Relaxed crystal structures

Mn6OF11 (Amm2), relaxed in r2SCAN+U:
{"group": "Amm2", "cell": {"a": 3.249, "b": 6.95, "c": 20.417}, "sites": [["Mn", "2a", 0, 0, 0], ["Mn", "2a", 0, 0, 0.3219], ["Mn", "2a", 0, 0, 0.6594], ["Mn", "2b", 0.5, 0, 0.1716], ["Mn", "2b", 0.5, 0, 0.4904], ["Mn", "2b", 0.5, 0, 0.8296], ["O", "2a", 0, 0, 0.2293], ["F", "2a", 0, 0, 0.1035], ["F", "2a", 0, 0, 0.422], ["F", "2a", 0, 0, 0.5552], ["F", "2a", 0, 0, 0.7635], ["F", "2a", 0, 0, 0.8962], ["F", "4e", 0.5, 0.1937, 0.3293], ["F", "4e", 0.5, 0.1946, 0.6574], ["F", "4e", 0.5, 0.196, 0.9961]]}

Mn3OF4 (C2/c), relaxed in r2SCAN+U:
{"group": "C2/c", "cell": {"a": 11.35, "b": 5.262, "c": 7.242, "beta": 107.94}, "sites": [["Mn", "4a", 0, 0, 0], ["Mn", "8f", 0.1446, 0.5688, 0.2771], ["O", "4e", 0, 0.8099, 0.25], ["F", "8f", 0.1144, 0.3166, 0.4772], ["F", "8f", 0.1791, 0.7787, 0.6417]]}

Mn2MoF7 (C2), relaxed in r2SCAN+U:
{"group": "C2", "cell": {"a": 18.887, "b": 4.851, "c": 6.036, "beta": 89.84}, "sites": [["Mo", "4c", 0.0355, 0, 0.2104], ["Mn", "4c", 0.184, -0.0044, 0.8996], ["Mn", "4c", 0.3259, -0.0044, 0.573], ["F", "2a", 0, 0.3112, 0], ["F", "2b", 0, 0.1677, 0.5], ["F", "4c", 0.0664, 0.8502, 0.8954], ["F", "4c", 0.1455, 0.2938, 0.7065], ["F", "4c", 0.2249, 0.7992, 0.6155], ["F", "4c", 0.0751, 0.6808, 0.3841], ["F", "4c", 0.1361, 0.1577, 0.215], ["F", "4c", 0.2121, 0.6686, 0.1071]]}

Mn2WF7 (C2), relaxed in r2SCAN+U:
{"group": "C2", "cell": {"a": 19.149, "b": 4.832, "c": 6.008, "beta": 90.98}, "sites": [["W", "4c", 0.036, 0, 0.204], ["Mn", "4c", 0.1845, -0.005, 0.8962], ["Mn", "4c", 0.325, -0.005, 0.5782], ["F", "2a", 0, 0.324, 0], ["F", "2b", 0, 0.1488, 0.5], ["F", "4c", 0.0685, 0.8634, 0.885], ["F", "4c", 0.1473, 0.2998, 0.7042], ["F", "4c", 0.225, 0.802, 0.612], ["F", "4c", 0.0764, 0.6756, 0.3765], ["F", "4c", 0.1367, 0.1474, 0.2126], ["F", "4c", 0.2121, 0.663, 0.1028]]}

Mn2PdF6 (P42/mnm), relaxed in r2SCAN+U:
{"group": "P4_2/mnm", "cell": {"a": 4.936, "c": 9.929}, "sites": [["Pd", "2a", 0, 0, 0], ["Mn", "4e", 0, 0, 0.3328], ["F", "4f", 0.3105, 0.3105, 0], ["F", "8j", 0.2997, 0.2997, 0.3291]]}
